Relaxed structures from a DFT study of an O vacancy near the interface of amorphous ZrO2 on amorphous Al2O3

They can include metastable forms and reference structures, such as a clean host or a free molecule. Learned potentials proposed many of the starting structures, and made any amorphous part.

A periodic cell (Al52O157Zr40), relaxed in r2SCAN:
249
Lattice="11 0 0 0 11 0 0 0 23.5601" pbc="T T T"
O 0.707 4.492 0.135
Al 3.284 7.12 0.072
Zr 0.027 6.54 0.158
Zr 4.63 2.251 0.421
Zr 1.1 9.45 0.368
O 9.609 3.08 0.508
O 3.734 5.393 0.539
O 7.112 7.248 0.489
O 2.305 0.131 0.568
Zr 8.12 1.782 0.794
O 10.104 8.276 1.046
Zr 8.053 8.912 1.047
Zr 4.481 9.969 1.028
O 1.67 7.535 1.26
O 4.382 7.756 1.403
O 8.604 10.934 1.389
O 7.438 4.973 1.586
O 0.852 1.927 1.664
O 6.315 9.806 1.744
Zr 5.348 5.774 1.878
O 4.332 1.066 1.988
O 5.003 3.662 2
O 10.217 5.848 2.107
Zr 0.002 3.79 2.158
O 0.774 9.784 2.39
O 6.951 1.604 2.563
O 3.346 9.857 2.704
Zr 2.089 0.579 2.762
O 1.616 4.308 3.07
Zr 10.648 8.033 3.058
O 8.5 8.937 3.108
Zr 2.971 7.917 3.236
Zr 8.285 5.329 3.397
O 3.937 6.131 3.369
O 6.649 6.693 3.367
Zr 7.41 10.776 3.432
Zr 5.179 2.376 3.59
O 9.49 3.583 3.57
O 1.259 7.033 3.899
O 3.296 1.586 4.117
O 9.062 0.71 4.206
O 6.942 3.914 4.215
O 9.389 6.946 4.392
O 0.982 0.73 4.466
O 6.059 9.568 4.459
Zr 2.649 5 4.609
O 4.398 3.909 4.693
Zr 7.457 7.942 4.872
Zr 8.354 2.49 5.025
O 10.921 8.949 4.962
O 6.483 1.43 5.126
O 3.432 8.387 5.144
Zr 10.411 10.817 5.528
O 1.806 3.401 5.647
O 7.513 5.975 5.706
O 8.492 9.629 5.663
Zr 2.337 1.409 5.976
Zr 5.813 4.755 5.984
Zr 10.882 7.149 6.083
Zr 4.768 9.447 6.148
O 1.585 5.926 6.173
O 4.154 0.418 6.289
O 10.04 1.959 6.277
O 10.179 5.169 6.293
O 4.147 5.912 6.451
O 7.705 3.451 6.715
O 6.494 8.309 6.66
O 1.304 10.859 6.782
O 4.855 3.259 7.19
Zr 0.73 4.128 7.219
Zr 5.756 1.422 7.436
Zr 8.482 5.242 7.546
O 1.09 8.092 7.466
O 7.788 0.807 7.628
Zr 7.814 9.691 7.585
O 9.932 10.459 7.588
Zr 2.869 6.907 7.69
O 9.371 7.32 7.658
O 1.57 2.328 7.918
O 5.825 10.362 7.931
O 6.417 5.302 7.975
O 3.752 8.753 7.97
Zr 9.553 1.618 8.254
O 10.002 3.74 8.433
Zr 0.756 9.877 8.467
O 1.529 5.46 8.556
O 3.99 1.017 8.882
Zr 5.087 4.228 9.033
O 6.178 2.429 9.222
O 4.09 6.076 9.43
O 0.007 0.751 9.528
O 8.398 9.293 9.503
Zr 4.318 10.061 9.545
O 8.593 5.59 9.58
Zr 2.253 1.788 9.788
O 3.206 3.66 9.785
O 2.201 10.442 9.834
Zr 9.476 7.453 9.922
O 8.922 2.176 10.125
O 0.061 8.733 10.068
O 5.792 8.511 10.168
O 2.289 7.426 10.307
Zr 2.107 5.351 10.509
Zr 9.599 4.055 10.629
O 0.81 3.716 10.652
O 5.846 10.972 10.686
Zr 5.64 1.91 11.122
O 5.603 4.069 11.072
O 10.664 6.077 11.098
Zr 4.485 7.285 11.091
Zr 7.292 9.629 11.203
Zr 10.189 0.847 11.465
O 3.719 1.615 11.457
O 3.687 9.138 11.468
O 8.467 7.858 11.61
Zr 1.568 8.967 11.595
O 1.296 1.441 11.76
O 8.225 0.352 11.956
O 8.253 4.47 12.156
O 3.257 5.918 12.209
O 6.182 6.58 12.219
O 10.169 2.715 12.279
Al 6.53 4.847 12.291
O 10.942 10.121 12.322
Al 0.877 3.169 12.378
Al 2.747 1.227 12.915
Al 10.783 6.288 12.877
O 6.479 2.131 12.952
O 1.145 7.464 13.032
Al 7.567 7.361 13.135
O 0.685 4.785 13.212
O 6.977 9.114 13.179
O 2.113 10.479 13.406
Al 8.121 1.355 13.542
O 2.22 2.898 13.551
O 9.12 6.324 13.698
O 4.253 0.647 13.826
Al 2.762 6.592 13.814
O 9.795 0.738 13.93
O 6.628 4.641 14.056
O 3.565 8.194 14.135
Al 0.312 10.689 14.086
Al 8.415 4.565 14.153
Al 5.623 1.541 14.413
Al 3.584 10.018 14.428
O 8.649 2.837 14.482
O 7.023 0.478 14.729
O 4.389 5.877 14.664
Al 1.525 4.076 14.847
O 6.789 7.333 14.917
Al 6.862 9.711 14.851
O 0.846 1.203 15.102
Al 10.204 2.123 15.161
Al 4.919 7.546 15.187
Al 5.399 4.622 15.307
O 1.953 5.822 15.252
O 5.188 9.497 15.444
O 10.825 9.641 15.409
O 10.832 3.839 15.499
O 5.219 2.827 15.569
O 8.23 9.207 15.85
O 8.432 5.207 15.984
O 3.052 10.779 15.952
Al 8.2 7.34 16.105
Al 2.186 1.322 16.233
O 2.391 3.181 16.172
O 9.969 7.082 16.403
O 9.657 1.273 16.623
Al 10.233 5.18 16.616
Al 9.297 10.471 16.585
Al 0.041 8.463 16.691
O 4.306 7.373 16.849
Al 2.247 6.242 16.992
O 5.842 4.906 17.054
Al 4.337 10.288 17.171
Al 5.51 2.391 17.334
O 1.61 7.907 17.342
O 5.267 0.727 17.443
O 7.244 2.841 17.535
Al 7.613 4.631 17.481
O 0.703 5.489 17.547
O 7.339 7.193 17.676
O 8.009 0.008 17.831
O 10.333 9.697 17.825
O 2.476 1.53 17.939
Al 8.56 1.706 17.961
Al 2.535 3.371 17.961
Al 5.595 7.627 18
O 9.591 4.296 18.117
O 3.181 5.169 18.07
O 5.529 9.346 18.21
O 2.964 10.055 18.389
O 4.399 3.157 18.584
Al 4.891 4.977 18.627
Al 2.125 8.641 18.874
Al 6.883 10.232 18.895
O 1.173 3.527 19.146
Al 0.145 5.015 19.219
O 7.606 5.132 19.209
Al 2.679 0.488 19.443
O 5.289 6.581 19.357
Al 8.002 6.968 19.437
Al 10.693 10.369 19.419
O 0.848 0.628 19.742
Al 8.774 3.847 19.745
O 9.73 6.824 19.651
O 7.676 8.854 19.702
O 0.67 8.97 19.843
O 1.11 6.207 20.176
O 3.033 7.899 20.161
O 6.657 0.4 20.277
Al 1.005 2.295 20.404
O 5.338 4.427 20.441
O 2.75 1.975 20.478
O 9.447 10.842 20.546
Al 8.227 1.29 20.637
Al 3.97 3.2 20.568
Al 10.998 7.528 20.597
O 10.228 4.177 20.717
O 3.729 10.61 20.758
O 7.816 3.037 21.001
Al 2.685 6.29 21
Al 5.705 6.079 21.168
O 7.254 6.952 21.156
O 2.972 4.506 21.338
Al 5.25 0.272 21.447
Al 7.235 8.689 21.404
Al 3.948 8.858 21.381
O 5.056 2.216 21.588
O 5.644 9.345 21.717
Al 6.362 3.458 21.83
O 4.309 6.939 21.934
O 0.439 2.397 22.101
O 0.052 8.043 22.299
Al 9.491 10.665 22.306
O 8.414 1.036 22.448
Al 10.326 3.831 22.545
O 6.372 5.068 22.581
O 8.398 9.303 22.576
O 1.94 6.331 22.653
O 9.4 5.48 22.925
O 3.09 8.911 23.035
Al 2.474 4.531 23.109
O 0.033 10.951 23.067
O 5.09 0.352 23.225
O 2.745 2.761 23.437
Al 1.257 1.517 23.492
O 6.57 2.716 23.491
Al 7.736 5.694 23.514

A periodic cell (Al52O157Zr40, charge +1, net moment 1 μB), relaxed in r2SCAN:
249
Lattice="11 0 0 0 11 0 0 0 23.5601" pbc="T T T"
Al 3.37 7.139 0.104
O 0.778 4.5 0.173
Zr 0.108 6.552 0.225
Zr 4.697 2.256 0.393
O 7.229 7.287 0.433
Zr 1.161 9.471 0.352
O 9.646 3.109 0.526
O 3.833 5.396 0.54
O 2.386 0.135 0.597
Zr 8.152 1.816 0.798
O 8.907 10.941 0.902
Zr 8.107 8.97 1.008
O 10.153 8.287 1.064
Zr 4.553 9.992 1.07
O 1.752 7.554 1.293
O 4.468 7.77 1.436
O 7.459 4.994 1.562
O 0.912 1.938 1.662
O 6.438 9.928 1.76
Zr 5.375 5.766 1.931
O 4.406 1.068 1.984
O 5.054 3.646 1.995
O 10.236 5.834 2.117
Zr 0.067 3.787 2.185
O 0.819 9.815 2.394
O 7.046 1.536 2.543
O 3.404 9.859 2.739
Zr 2.136 0.582 2.771
O 1.664 4.341 3.095
Zr 10.645 8.122 3.079
O 8.543 9.035 3.087
Zr 2.981 7.927 3.268
Zr 8.343 5.341 3.363
O 3.954 6.138 3.396
O 6.694 6.705 3.359
Zr 5.23 2.353 3.564
O 9.537 3.602 3.578
Zr 7.368 10.745 3.63
O 1.229 7.109 3.935
O 9.113 0.742 4.141
O 3.352 1.566 4.128
O 6.972 3.9 4.178
O 9.381 6.977 4.379
O 1.016 0.749 4.472
O 5.992 9.475 4.465
O 4.445 3.876 4.685
Zr 2.713 4.975 4.658
Zr 7.461 7.912 4.888
Zr 8.386 2.5 4.989
O 10.863 8.986 5
O 6.539 1.349 5.067
O 3.409 8.346 5.203
Zr 10.416 10.87 5.513
O 8.377 9.757 5.593
O 1.838 3.383 5.664
O 7.518 5.961 5.697
Zr 2.371 1.396 5.989
Zr 5.851 4.705 5.985
Zr 10.909 7.143 6.058
O 1.597 5.907 6.167
Zr 4.759 9.405 6.197
O 4.175 0.383 6.307
O 10.027 1.962 6.275
O 10.187 5.172 6.284
O 4.15 5.853 6.459
O 7.695 3.45 6.681
O 6.521 8.285 6.679
O 1.308 10.864 6.788
O 4.858 3.221 7.19
Zr 0.728 4.116 7.219
Zr 5.737 1.392 7.505
Zr 8.491 5.247 7.537
O 1.095 8.077 7.456
O 9.351 7.336 7.627
Zr 7.816 9.692 7.585
O 9.915 10.45 7.558
O 7.77 0.808 7.674
Zr 2.869 6.884 7.684
O 1.549 2.313 7.925
O 6.422 5.277 7.972
O 3.752 8.719 8
O 5.827 10.324 7.964
Zr 9.545 1.618 8.264
O 9.986 3.741 8.425
Zr 0.734 9.864 8.455
O 1.522 5.448 8.554
O 3.991 1.004 8.9
Zr 5.071 4.227 9.029
O 6.165 2.431 9.249
O 4.073 6.064 9.442
O 10.977 0.727 9.53
O 8.383 9.296 9.509
O 8.582 5.593 9.569
Zr 4.297 10.041 9.576
Zr 2.22 1.769 9.795
O 3.192 3.635 9.779
O 2.178 10.432 9.825
Zr 9.451 7.453 9.925
O 8.92 2.18 10.129
O 0.047 8.711 10.052
O 5.766 8.499 10.2
O 2.266 7.402 10.333
Zr 2.1 5.329 10.512
O 0.789 3.705 10.645
Zr 9.571 4.062 10.634
O 5.809 10.966 10.712
Zr 5.576 1.907 11.131
O 5.556 4.071 11.076
O 10.626 6.067 11.111
Zr 4.45 7.273 11.118
Zr 7.268 9.623 11.206
Zr 10.15 0.844 11.474
O 3.662 1.587 11.465
O 3.654 9.129 11.476
O 8.44 7.844 11.613
Zr 1.533 8.949 11.598
O 1.248 1.428 11.766
O 8.177 0.366 11.944
O 8.204 4.461 12.158
O 3.22 5.9 12.232
O 6.147 6.577 12.243
O 10.143 2.723 12.294
Al 6.482 4.841 12.297
O 10.892 10.092 12.311
Al 0.852 3.166 12.369
Al 2.688 1.208 12.927
Al 10.749 6.276 12.889
O 6.417 2.131 12.956
Al 7.542 7.357 13.142
O 1.106 7.454 13.055
O 0.659 4.776 13.215
O 6.979 9.117 13.189
O 2.072 10.439 13.385
Al 8.064 1.347 13.53
O 2.199 2.901 13.537
O 9.083 6.3 13.714
O 4.187 0.646 13.848
Al 2.708 6.583 13.839
O 9.755 0.718 13.891
O 6.574 4.632 14.066
Al 8.364 4.551 14.136
O 3.534 8.178 14.133
Al 0.269 10.644 14.072
Al 5.565 1.537 14.416
Al 3.54 9.997 14.418
O 8.607 2.823 14.471
O 6.978 0.491 14.732
O 4.316 5.874 14.699
Al 1.486 4.051 14.831
O 6.769 7.338 14.922
Al 6.835 9.726 14.852
O 0.838 1.181 15.026
Al 10.195 2.104 15.07
Al 4.887 7.548 15.195
Al 5.332 4.611 15.304
O 1.854 5.801 15.286
O 5.16 9.507 15.423
O 10.79 9.638 15.442
O 10.791 3.812 15.483
O 5.15 2.817 15.579
O 8.191 9.255 15.888
O 8.373 5.15 16.018
O 2.985 10.713 15.952
Al 8.158 7.388 16.117
Al 2.138 1.268 16.216
O 2.32 3.145 16.173
O 9.905 7.056 16.434
O 9.693 1.28 16.55
Al 10.113 5.054 16.626
Al 9.287 10.504 16.619
Al 10.968 8.456 16.735
O 4.309 7.463 16.857
O 5.771 4.934 17.044
Al 2.026 6.166 17.023
Al 4.297 10.203 17.152
Al 5.397 2.331 17.335
O 5.185 0.673 17.437
O 1.51 7.835 17.409
Al 7.496 4.55 17.462
O 7.084 2.796 17.594
O 0.494 5.393 17.658
O 7.312 7.292 17.676
O 8.037 0.166 17.849
Al 8.611 1.899 17.794
O 2.434 1.485 17.926
O 10.294 9.71 17.872
Al 2.497 3.308 17.956
O 9.343 3.766 18.019
O 3.057 5.158 18.037
Al 5.578 7.652 18.014
O 5.534 9.366 18.246
O 2.94 10.004 18.386
O 4.316 3.167 18.557
Al 4.778 5 18.576
Al 6.892 10.3 18.834
Al 2.104 8.607 18.908
O 7.699 5.273 19.096
O 1.195 3.492 19.212
O 5.206 6.567 19.326
Al 2.697 0.445 19.432
Al 0.31 5.018 19.399
Al 8.079 7.102 19.364
Al 10.663 10.371 19.49
O 7.796 8.974 19.64
O 9.785 6.825 19.693
O 0.872 0.601 19.761
Al 8.773 4.056 19.751
O 0.66 8.975 19.878
O 6.652 0.413 20.247
O 3.049 7.925 20.204
O 1.188 6.253 20.255
Al 1.067 2.228 20.444
O 5.373 4.417 20.369
O 2.802 1.943 20.473
Al 8.214 1.223 20.638
Al 3.998 3.199 20.559
O 7.786 2.992 20.711
O 10.229 4.238 20.708
Al 0.027 7.552 20.669
O 9.489 10.935 20.654
O 3.749 10.606 20.753
O 7.253 7.045 21.011
Al 5.766 6.09 21.088
Al 2.781 6.325 21.06
O 3.024 4.516 21.342
Al 7.295 8.764 21.333
Al 5.269 0.271 21.434
Al 3.999 8.876 21.389
O 5.099 2.221 21.572
Al 6.431 3.446 21.742
O 5.694 9.376 21.682
O 4.389 6.937 21.934
O 0.489 2.454 22.11
O 8.381 1.201 22.399
O 6.565 5.077 22.422
O 0.155 8.047 22.363
O 8.448 9.322 22.515
Al 10.394 3.864 22.592
Al 9.456 10.802 22.551
O 2.025 6.331 22.703
O 9.488 5.5 22.927
O 0.173 10.998 23
Al 2.543 4.538 23.127
O 3.172 8.919 23.059
O 5.134 0.354 23.219
O 2.808 2.763 23.43
O 6.621 2.778 23.448
Al 1.317 1.512 23.492
Al 7.809 5.712 23.5

A periodic cell (Al52O157Zr40, charge +2), relaxed in r2SCAN:
249
Lattice="11 0 0 0 11 0 0 0 23.5601" pbc="T T T"
O 6.57 2.729 -0.001
Al 3.351 7.146 0.125
O 0.766 4.51 0.173
Zr 0.1 6.559 0.233
O 7.227 7.344 0.311
Zr 4.642 2.18 0.412
Zr 1.177 9.482 0.36
O 9.621 3.099 0.531
O 2.388 0.156 0.594
O 3.793 5.404 0.559
Zr 8.157 1.771 0.821
O 8.923 10.899 0.929
Zr 8.12 8.967 1.026
O 10.155 8.273 1.072
Zr 4.569 9.96 1.107
O 1.762 7.56 1.282
O 4.467 7.758 1.455
O 7.435 5.038 1.576
O 0.893 1.939 1.657
O 6.45 9.918 1.784
Zr 5.337 5.719 1.94
O 4.427 1.014 2.008
O 4.999 3.614 1.999
O 10.236 5.838 2.125
Zr 0.052 3.789 2.19
O 0.798 9.825 2.388
O 7.062 1.526 2.586
O 3.373 9.843 2.747
Zr 2.109 0.576 2.771
O 1.652 4.333 3.095
Zr 10.637 8.117 3.088
O 8.541 9.017 3.105
Zr 2.984 7.914 3.293
Zr 8.328 5.346 3.381
O 3.949 6.12 3.414
O 6.678 6.714 3.357
Zr 5.221 2.338 3.575
O 9.521 3.606 3.582
Zr 7.368 10.732 3.654
O 1.226 7.108 3.928
O 3.334 1.562 4.119
O 9.111 0.74 4.15
O 6.949 3.896 4.172
O 9.375 6.972 4.389
O 1 0.749 4.474
O 5.973 9.47 4.472
O 4.428 3.857 4.69
Zr 2.697 4.961 4.661
Zr 7.443 7.904 4.886
Zr 8.375 2.497 4.985
O 10.854 8.982 5.005
O 6.526 1.347 5.101
O 3.398 8.32 5.234
Zr 10.409 10.867 5.515
O 8.359 9.761 5.593
O 1.816 3.378 5.662
O 7.511 5.949 5.684
Zr 2.364 1.396 5.985
Zr 5.836 4.699 5.975
Zr 10.89 7.142 6.065
O 1.577 5.904 6.16
Zr 4.751 9.406 6.203
O 4.166 0.384 6.302
O 10.015 1.963 6.279
O 10.17 5.17 6.291
O 4.132 5.837 6.456
O 7.678 3.446 6.678
O 6.511 8.279 6.683
O 1.303 10.865 6.787
O 4.842 3.22 7.183
Zr 0.715 4.118 7.217
Zr 5.741 1.398 7.478
Zr 8.471 5.244 7.534
O 1.082 8.079 7.454
O 9.334 7.342 7.63
Zr 7.806 9.685 7.583
O 9.907 10.445 7.56
O 7.766 0.801 7.683
Zr 2.859 6.891 7.662
O 1.54 2.315 7.92
O 6.407 5.286 7.96
O 3.742 8.725 8.008
O 5.818 10.328 7.958
Zr 9.536 1.612 8.258
O 9.969 3.741 8.425
Zr 0.729 9.866 8.446
O 1.512 5.459 8.547
O 3.988 1.012 8.894
Zr 5.053 4.235 9.009
O 6.165 2.448 9.228
O 4.053 6.073 9.431
O 10.971 0.729 9.526
O 8.373 9.289 9.514
O 8.571 5.599 9.567
Zr 4.294 10.054 9.57
Zr 2.216 1.779 9.78
O 3.182 3.644 9.775
O 2.17 10.432 9.83
Zr 9.441 7.46 9.913
O 0.036 8.716 10.046
O 8.917 2.179 10.134
O 5.763 8.509 10.198
O 2.253 7.417 10.335
Zr 2.089 5.341 10.5
O 0.788 3.701 10.614
Zr 9.576 4.065 10.603
O 5.814 10.972 10.706
Zr 5.58 1.917 11.099
O 5.534 4.084 11.061
O 10.639 6.062 11.078
Zr 4.433 7.283 11.099
Zr 7.26 9.623 11.202
O 3.668 1.59 11.448
Zr 10.146 0.868 11.463
O 3.65 9.14 11.485
O 8.448 7.84 11.632
Zr 1.531 8.977 11.568
O 1.249 1.439 11.76
O 8.173 0.367 11.938
O 8.184 4.47 12.134
O 3.217 5.939 12.235
O 6.133 6.591 12.241
O 10.152 2.765 12.29
Al 0.87 3.175 12.342
Al 6.465 4.857 12.269
O 10.892 10.114 12.298
Al 10.773 6.281 12.84
Al 2.704 1.213 12.903
O 6.412 2.153 12.934
Al 7.524 7.361 13.135
O 1.091 7.483 13.054
O 0.74 4.807 13.164
O 6.958 9.116 13.196
O 2.062 10.476 13.394
Al 8.055 1.361 13.499
O 2.217 2.896 13.527
O 9.138 6.255 13.721
O 4.193 0.648 13.838
Al 2.657 6.626 13.827
O 9.763 0.755 13.856
Al 8.368 4.531 14.047
Al 0.275 10.7 14.04
O 6.577 4.676 14.057
O 3.493 8.205 14.18
Al 5.557 1.564 14.391
O 8.589 2.833 14.442
Al 3.523 10.021 14.425
O 6.976 0.527 14.722
O 4.242 5.898 14.713
Al 1.523 4.043 14.795
Al 6.815 9.774 14.831
O 6.771 7.309 14.933
Al 10.176 2.139 15.043
O 0.813 1.227 15.054
Al 5.293 4.643 15.243
Al 4.864 7.571 15.212
O 1.745 5.837 15.306
O 10.801 3.864 15.4
O 5.16 9.522 15.43
O 10.78 9.724 15.434
O 5.127 2.87 15.522
O 8.179 9.275 15.849
O 8.499 5.11 16.023
O 2.982 10.739 15.959
Al 8.154 7.476 16.095
Al 2.139 1.296 16.215
O 2.32 3.185 16.178
Al 10.268 5.391 16.229
O 9.945 7.201 16.279
O 9.591 1.298 16.496
Al 9.321 10.494 16.558
Al 0.04 8.555 16.712
O 4.375 7.473 16.891
O 5.732 4.963 17.007
Al 1.952 6.167 17.049
Al 4.348 10.257 17.143
O 5.194 0.759 17.331
Al 5.39 2.417 17.273
Al 7.442 4.662 17.343
O 1.532 7.863 17.407
O 7.139 2.881 17.463
O 0.343 5.433 17.619
Al 8.406 1.694 17.704
O 7.378 7.172 17.687
O 8.005 0.017 17.817
O 2.409 1.516 17.927
O 10.326 9.753 17.861
Al 2.45 3.329 17.976
O 3.002 5.189 18.043
Al 5.636 7.673 18.043
O 5.605 9.395 18.241
O 3.001 10.048 18.389
O 4.317 3.216 18.52
Al 4.726 5.034 18.544
O 8.194 5.054 18.876
Al 2.171 8.642 18.9
Al 6.978 10.209 18.951
O 9.099 2.193 19.228
O 1.092 3.575 19.173
O 5.27 6.542 19.32
Al 2.706 0.485 19.446
Al 0.213 5.168 19.417
Al 8.214 7.01 19.355
Al 10.694 10.41 19.497
O 9.922 6.83 19.689
O 7.858 8.852 19.683
O 0.89 0.64 19.778
Al 8.796 3.808 19.928
O 0.724 9.026 19.862
O 6.713 0.466 20.222
O 1.263 6.309 20.208
O 3.117 7.952 20.186
O 2.79 2.029 20.415
Al 1.037 2.296 20.413
O 5.446 4.399 20.355
Al 4.037 3.22 20.561
O 9.487 10.912 20.649
Al 8.272 1.282 20.686
Al 0.128 7.615 20.685
O 10.242 4.311 20.75
O 3.788 10.651 20.763
O 7.335 6.861 20.956
O 7.797 3.054 21.071
Al 5.756 6.049 21.121
Al 2.821 6.349 21.063
O 3.079 4.545 21.337
Al 5.333 0.271 21.431
Al 7.351 8.6 21.39
Al 4.038 8.901 21.393
O 5.079 2.221 21.616
O 5.766 9.339 21.576
Al 6.372 3.456 21.913
O 4.409 6.948 21.935
O 0.462 2.469 22.094
O 8.354 1.107 22.441
O 0.192 8.084 22.373
O 8.501 9.255 22.515
Al 9.469 10.747 22.534
Al 10.375 3.878 22.616
O 6.431 5.096 22.555
O 2.021 6.336 22.684
O 9.463 5.513 22.956
O 0.174 10.998 22.995
Al 2.535 4.544 23.12
O 3.205 8.925 23.059
O 5.152 0.288 23.214
O 2.783 2.767 23.415
Al 1.29 1.518 23.481
Al 7.781 5.732 23.515

A periodic cell (Al52O157Zr40), relaxed in r2SCAN:
249
Lattice="11 0 0 0 11 0 0 0 23.5601" pbc="T T T"
Al 3.304 7.134 0.084
O 0.721 4.498 0.158
Zr 0.044 6.545 0.182
Zr 1.119 9.464 0.345
Zr 4.648 2.239 0.393
O 9.61 3.094 0.516
O 7.124 7.264 0.499
O 2.347 0.134 0.589
O 3.756 5.405 0.553
Zr 8.132 1.782 0.779
O 8.85 10.901 0.945
Zr 8.059 8.95 1.031
O 10.108 8.272 1.056
Zr 4.517 9.982 1.061
O 1.693 7.545 1.288
O 4.413 7.776 1.416
O 7.441 4.985 1.572
O 0.871 1.927 1.659
O 6.391 9.911 1.778
Zr 5.362 5.78 1.876
O 4.376 1.059 1.985
O 5.021 3.652 1.992
O 10.205 5.834 2.118
Zr 0.03 3.785 2.157
O 0.787 9.804 2.39
O 7.025 1.529 2.558
O 3.37 9.856 2.735
Zr 2.109 0.581 2.761
O 1.631 4.324 3.083
Zr 10.633 8.091 3.059
O 8.515 9.014 3.101
Zr 2.96 7.919 3.253
Zr 8.318 5.331 3.36
O 3.937 6.137 3.372
O 6.663 6.692 3.371
Zr 5.216 2.363 3.553
O 9.515 3.594 3.574
Zr 7.356 10.745 3.623
O 1.217 7.085 3.935
O 9.102 0.732 4.145
O 3.332 1.573 4.117
O 6.953 3.888 4.187
O 9.371 6.968 4.38
O 1.003 0.741 4.47
O 5.986 9.477 4.471
Zr 2.692 4.972 4.624
O 4.427 3.88 4.686
Zr 7.452 7.904 4.882
Zr 8.376 2.491 4.989
O 10.86 8.974 4.985
O 6.528 1.347 5.085
O 3.399 8.348 5.188
Zr 10.409 10.855 5.509
O 8.377 9.747 5.598
O 1.828 3.381 5.654
O 7.516 5.952 5.7
Zr 2.365 1.395 5.978
Zr 5.84 4.71 5.982
Zr 10.914 7.141 6.046
O 1.604 5.904 6.161
Zr 4.75 9.403 6.185
O 4.17 0.383 6.293
O 10.025 1.951 6.272
O 10.192 5.173 6.285
O 4.161 5.87 6.457
O 7.702 3.443 6.685
O 6.513 8.279 6.676
O 1.31 10.859 6.783
O 4.861 3.224 7.189
Zr 0.736 4.116 7.214
Zr 5.744 1.391 7.483
Zr 8.493 5.242 7.534
O 1.092 8.074 7.454
O 9.349 7.34 7.624
Zr 7.814 9.682 7.58
O 9.921 10.444 7.558
O 7.773 0.799 7.672
Zr 2.874 6.884 7.68
O 1.56 2.316 7.921
O 5.825 10.326 7.95
O 6.427 5.273 7.975
O 3.75 8.724 7.995
Zr 9.546 1.612 8.259
O 9.997 3.734 8.419
O 1.534 5.446 8.549
Zr 0.745 9.865 8.452
O 3.989 1 8.879
Zr 5.083 4.218 9.033
O 6.168 2.42 9.242
O 4.088 6.064 9.433
O 10.986 0.728 9.525
O 8.396 9.3 9.504
O 8.601 5.594 9.563
Zr 4.309 10.048 9.566
Zr 2.241 1.779 9.791
O 3.203 3.645 9.781
O 2.189 10.435 9.824
Zr 9.466 7.456 9.914
O 8.921 2.179 10.123
O 0.057 8.723 10.058
O 5.786 8.506 10.182
O 2.28 7.412 10.314
Zr 2.103 5.343 10.511
O 0.806 3.708 10.647
Zr 9.594 4.057 10.627
O 5.833 10.969 10.695
Zr 5.624 1.907 11.144
O 5.592 4.065 11.076
O 10.657 6.073 11.093
Zr 4.477 7.275 11.097
Zr 7.287 9.629 11.204
Zr 10.177 0.844 11.473
O 3.702 1.599 11.457
O 3.674 9.131 11.467
O 8.459 7.852 11.602
Zr 1.554 8.961 11.595
O 1.283 1.435 11.759
O 8.209 0.36 11.956
O 8.246 4.471 12.147
O 3.25 5.905 12.21
O 6.176 6.577 12.219
O 10.162 2.718 12.277
Al 6.524 4.844 12.293
O 10.927 10.111 12.325
Al 0.87 3.168 12.378
Al 2.731 1.221 12.922
Al 10.777 6.285 12.873
O 6.465 2.134 12.965
O 1.137 7.461 13.029
Al 7.562 7.359 13.133
O 0.682 4.785 13.208
O 6.982 9.114 13.177
O 2.101 10.472 13.407
Al 8.111 1.355 13.549
O 2.215 2.897 13.547
O 9.115 6.323 13.693
O 4.24 0.646 13.831
Al 2.755 6.586 13.815
O 9.791 0.74 13.92
O 6.626 4.643 14.057
O 3.556 8.189 14.127
Al 0.301 10.682 14.096
Al 8.413 4.568 14.157
Al 5.611 1.534 14.428
Al 3.574 10.012 14.43
O 8.645 2.838 14.479
O 7.015 0.474 14.728
O 4.385 5.876 14.656
Al 1.521 4.076 14.85
O 6.784 7.335 14.911
Al 6.858 9.707 14.853
O 0.842 1.204 15.094
Al 10.201 2.125 15.158
Al 4.911 7.546 15.181
Al 5.393 4.622 15.305
O 1.948 5.822 15.256
O 5.179 9.491 15.434
O 10.818 9.653 15.44
O 10.826 3.843 15.497
O 5.212 2.83 15.57
O 8.229 9.208 15.849
O 8.431 5.21 15.981
O 3.034 10.769 15.954
Al 8.195 7.346 16.102
Al 2.174 1.318 16.239
O 2.383 3.176 16.173
O 9.961 7.089 16.416
O 9.656 1.272 16.615
Al 10.232 5.186 16.622
Al 9.297 10.471 16.601
Al 0.027 8.475 16.73
O 4.288 7.369 16.84
O 5.833 4.908 17.05
Al 2.249 6.254 16.997
Al 4.315 10.291 17.177
Al 5.509 2.393 17.336
O 5.256 0.728 17.416
O 1.6 7.915 17.363
O 7.243 2.845 17.535
Al 7.603 4.635 17.472
O 0.702 5.499 17.553
O 7.323 7.199 17.662
O 7.989 0.017 17.809
O 2.464 1.531 17.944
O 10.315 9.708 17.867
Al 8.565 1.706 17.956
Al 2.528 3.371 17.963
Al 5.58 7.627 17.993
O 9.593 4.3 18.116
O 3.176 5.166 18.067
O 5.511 9.347 18.201
O 2.953 10.06 18.401
O 4.395 3.154 18.584
Al 4.884 4.976 18.627
Al 2.106 8.653 18.896
Al 6.871 10.237 18.874
O 1.169 3.536 19.152
Al 0.146 5.026 19.227
O 7.604 5.152 19.19
O 5.271 6.585 19.351
Al 8.005 6.98 19.419
Al 2.658 0.492 19.454
Al 10.653 10.375 19.494
Al 8.769 3.868 19.732
O 9.733 6.827 19.658
O 7.681 8.861 19.665
O 0.832 0.635 19.752
O 0.658 8.976 19.871
O 6.646 0.404 20.25
O 1.105 6.209 20.201
O 3.024 7.906 20.175
Al 0.991 2.301 20.408
O 5.327 4.434 20.438
O 2.74 1.983 20.483
Al 8.24 1.279 20.611
Al 3.963 3.204 20.575
Al 10.992 7.533 20.621
O 10.216 4.18 20.721
O 9.444 10.845 20.659
O 3.718 10.619 20.769
O 7.773 3.041 20.92
Al 2.685 6.297 21.016
O 7.251 6.964 21.131
Al 5.706 6.088 21.155
Al 5.258 0.265 21.433
O 2.974 4.513 21.352
Al 7.245 8.703 21.367
Al 3.949 8.866 21.384
O 5.05 2.22 21.601
O 5.649 9.35 21.683
Al 6.369 3.463 21.817
O 4.315 6.946 21.94
O 0.456 2.429 22.112
O 0.087 8.038 22.328
O 8.359 1.139 22.403
O 8.389 9.272 22.548
Al 9.415 10.737 22.516
Al 10.334 3.842 22.551
O 6.391 5.079 22.563
O 1.957 6.334 22.679
O 9.417 5.495 22.93
O 3.108 8.919 23.048
O 0.115 10.973 23.012
Al 2.487 4.537 23.123
O 5.11 0.336 23.22
O 2.763 2.767 23.446
Al 1.273 1.506 23.48
O 6.577 2.742 23.494
Al 7.745 5.719 23.497
